Relaxed crystal structures

NiCo2S4 (Imma), relaxed in PBEsol:
{"group": "Imma", "cell": {"a": 6.503, "b": 6.488, "c": 9.19}, "sites": [["Ni", "4c", 0.25, 0.25, 0.25], ["Co", "4e", 0, 0.25, 0.6247], ["Co", "4a", 0, 0, 0], ["S", "8h", 0, 0.0098, 0.2418], ["S", "8i", 0.2333, 0.25, 0.005]]}

FeV2S4 (C2/m), relaxed in PBEsol:
{"group": "I2/m", "cell": {"a": 5.707, "b": 3.131, "c": 10.714, "beta": 93.13}, "sites": [["Fe", "2a", 0, 0, 0], ["V", "4i", 0.9471, 0, 0.2604], ["S", "4i", 0.339, 0, 0.3637], ["S", "4i", 0.335, 0, 0.8993]]}

TiV2S4 (C2/m), relaxed in PBEsol:
{"group": "I2/m", "cell": {"a": 5.788, "b": 3.198, "c": 11.477, "beta": 92.63}, "sites": [["Ti", "2a", 0, 0, 0], ["V", "4i", 0.9401, 0, 0.2571], ["S", "4i", 0.3358, 0, 0.3572], ["S", "4i", 0.3434, 0, 0.8892]]}
